Relaxed surfaces of BiSc3Te2 (Immm)

Miller indices refer to the conventional cell with roughly a = 4.2 Å, b = 5.9 Å, c = 12.6 Å. A slab's termination, or an adsorbate's site, needn't be the most stable one. Unless it was free, the lattice is the bulk crystal's, which may come from another functional.

A (010) slab (3 Bi, 9 Sc and 6 Te atoms), relaxed in RPBE:
18
Lattice="4.2417 0 0 0 12.74 0 0 0 20.903" pbc="T T F"
Bi 0 0 7.188
Te 0 4.254 7.276
Te 0 8.486 7.276
Sc 2.121 6.37 7.645
Sc 2.121 2.081 7.659
Sc 2.121 10.659 7.659
Sc 0 0 10.452
Te 2.121 2.114 10.452
Sc 0 4.221 10.452
Bi 2.121 6.37 10.452
Sc 0 8.519 10.452
Te 2.121 10.626 10.452
Sc 2.121 2.081 13.244
Sc 2.121 10.659 13.244
Sc 2.121 6.37 13.258
Te 0 4.254 13.627
Te 0 8.486 13.627
Bi 0 0 13.715

A (010) slab with H added as an adsorbate (6 Bi, 1 H, 18 Sc and 12 Te atoms), relaxed in RPBE with the first 24 atoms held:
37
Lattice="8.4835 0 0 0 12.74 0 0 0 20.903" pbc="T T F"
Bi 0 0 5.938
Bi 4.242 0 5.938
Te 0 4.254 6.026
Te 4.242 4.254 6.026
Te 0 8.486 6.026
Te 4.242 8.486 6.026
Sc 2.121 2.081 6.409
Sc 6.363 2.081 6.409
Sc 2.121 6.37 6.395
Sc 6.363 6.37 6.395
Sc 2.121 10.659 6.409
Sc 6.363 10.659 6.409
Sc 0 0 9.202
Sc 4.242 0 9.202
Te 2.121 2.114 9.202
Te 6.363 2.114 9.202
Sc 0 4.221 9.202
Sc 4.242 4.221 9.202
Bi 2.121 6.37 9.202
Bi 6.363 6.37 9.202
Sc 0 8.519 9.202
Sc 4.242 8.519 9.202
Te 2.121 10.626 9.202
Te 6.363 10.626 9.202
Sc 6.363 2.05 11.995
Sc 2.121 2.094 11.999
Sc 6.363 6.37 12.016
Sc 2.121 10.646 11.999
Sc 6.363 10.69 11.995
Sc 2.121 6.37 12.226
Te 4.274 4.221 12.327
Te 8.451 4.221 12.327
Te 4.274 8.519 12.327
Te 8.451 8.519 12.327
Bi 0.018 0 12.466
Bi 4.224 0 12.466
H 2.121 6.37 14.055

A (010) slab with H added as an adsorbate (6 Bi, 1 H, 18 Sc and 12 Te atoms), relaxed in RPBE with the first 24 atoms held:
37
Lattice="8.4835 0 0 0 12.74 0 0 0 20.903" pbc="T T F"
Bi 0 0 5.938
Bi 4.242 0 5.938
Te 0 4.254 6.026
Te 4.242 4.254 6.026
Te 0 8.486 6.026
Te 4.242 8.486 6.026
Sc 2.121 2.081 6.409
Sc 6.363 2.081 6.409
Sc 2.121 6.37 6.395
Sc 6.363 6.37 6.395
Sc 2.121 10.659 6.409
Sc 6.363 10.659 6.409
Sc 0 0 9.202
Sc 4.242 0 9.202
Te 2.121 2.114 9.202
Te 6.363 2.114 9.202
Sc 0 4.221 9.202
Sc 4.242 4.221 9.202
Bi 2.121 6.37 9.202
Bi 6.363 6.37 9.202
Sc 0 8.519 9.202
Sc 4.242 8.519 9.202
Te 2.121 10.626 9.202
Te 6.363 10.626 9.202
H 0 6.37 11.174
Sc 2.166 2.075 12.005
Sc 6.317 2.075 12.005
Sc 1.719 6.37 12.008
Sc 6.765 6.37 12.008
Sc 2.166 10.665 12.005
Sc 6.317 10.665 12.005
Te 4.242 4.325 12.286
Te 4.242 8.415 12.286
Bi 0 0 12.414
Bi 4.242 0 12.481
Te 0 4.025 12.68
Te 0 8.715 12.68

A (010) slab with Cl added as an adsorbate (6 Bi, 1 Cl, 18 Sc and 12 Te atoms), relaxed in RPBE with the first 24 atoms held:
37
Lattice="8.4835 0 0 0 12.74 0 0 0 20.903" pbc="T T F"
Bi 0 0 5.938
Bi 4.242 0 5.938
Te 0 4.254 6.026
Te 4.242 4.254 6.026
Te 0 8.486 6.026
Te 4.242 8.486 6.026
Sc 2.121 2.081 6.409
Sc 6.363 2.081 6.409
Sc 2.121 6.37 6.395
Sc 6.363 6.37 6.395
Sc 2.121 10.659 6.409
Sc 6.363 10.659 6.409
Sc 0 0 9.202
Sc 4.242 0 9.202
Te 2.121 2.114 9.202
Te 6.363 2.114 9.202
Sc 0 4.221 9.202
Sc 4.242 4.221 9.202
Bi 2.121 6.37 9.202
Bi 6.363 6.37 9.202
Sc 0 8.519 9.202
Sc 4.242 8.519 9.202
Te 2.121 10.626 9.202
Te 6.363 10.626 9.202
Sc 6.363 2.033 11.994
Sc 2.121 2.104 11.996
Sc 6.363 6.37 12.013
Sc 2.121 10.636 11.996
Sc 6.363 10.707 11.994
Te 4.277 4.218 12.284
Te 8.448 4.218 12.284
Te 4.277 8.522 12.284
Te 8.448 8.522 12.284
Sc 2.121 6.37 12.388
Bi 0.024 0 12.463
Bi 4.217 0 12.463
Cl 2.121 6.37 14.735

A (010) slab (6 Bi, 18 Sc and 12 Te atoms), relaxed in RPBE with the first 24 atoms held:
36
Lattice="8.4835 0 0 0 12.74 0 0 0 20.903" pbc="T T F"
Bi 0 0 5.938
Bi 4.242 0 5.938
Te 0 4.254 6.026
Te 4.242 4.254 6.026
Te 0 8.486 6.026
Te 4.242 8.486 6.026
Sc 2.121 2.081 6.409
Sc 6.363 2.081 6.409
Sc 2.121 6.37 6.395
Sc 6.363 6.37 6.395
Sc 2.121 10.659 6.409
Sc 6.363 10.659 6.409
Sc 0 0 9.202
Sc 4.242 0 9.202
Te 2.121 2.114 9.202
Te 6.363 2.114 9.202
Sc 0 4.221 9.202
Sc 4.242 4.221 9.202
Bi 2.121 6.37 9.202
Bi 6.363 6.37 9.202
Sc 0 8.519 9.202
Sc 4.242 8.519 9.202
Te 2.121 10.626 9.202
Te 6.363 10.626 9.202
Sc 2.121 2.082 11.995
Sc 6.363 2.079 11.995
Sc 2.121 6.37 12.01
Sc 6.363 6.37 12.011
Sc 2.121 10.658 11.995
Sc 6.363 10.661 11.995
Te 0 4.253 12.382
Te 4.242 4.253 12.382
Te 0 8.487 12.382
Te 4.242 8.487 12.382
Bi 0.001 0 12.469
Bi 4.241 0 12.469
